Relaxed crystal structures

Ba2Ge (P-62m), relaxed in r2SCAN:
{"group": "P-62m", "cell": {"a": 8.774, "c": 5.22}, "sites": [["Ba", "3f", 0.2625, 0, 0], ["Ba", "3g", 0.5911, 0, 0.5], ["Ge", "1b", 0, 0, 0.5], ["Ge", "2c", "1/3", "2/3", 0]]}

Ba2Ge (P4/nmm), relaxed in r2SCAN:
{"group": "P4/nmm", "origin": 2, "cell": {"a": 5.365, "c": 8.373}, "sites": [["Ba", "2a", 0.75, 0.25, 0], ["Ba", "2c", 0.25, 0.25, 0.6214], ["Ge", "2c", 0.25, 0.25, 0.2411]]}

Ba2Ge (Pnma), relaxed in r2SCAN:
{"group": "Pnma", "cell": {"a": 17.559, "b": 5.353, "c": 10.094}, "sites": [["Ba", "4c", 0.1998, 0.25, 0.7258], ["Ba", "4c", 0.0699, 0.75, 0.57], ["Ba", "4c", 0.1372, 0.25, 0.2998], ["Ba", "4c", 0.0958, 0.75, 0.977], ["Ge", "4c", 0.2443, 0.25, 0.0397], ["Ge", "4c", 0.0028, 0.25, 0.7428]]}
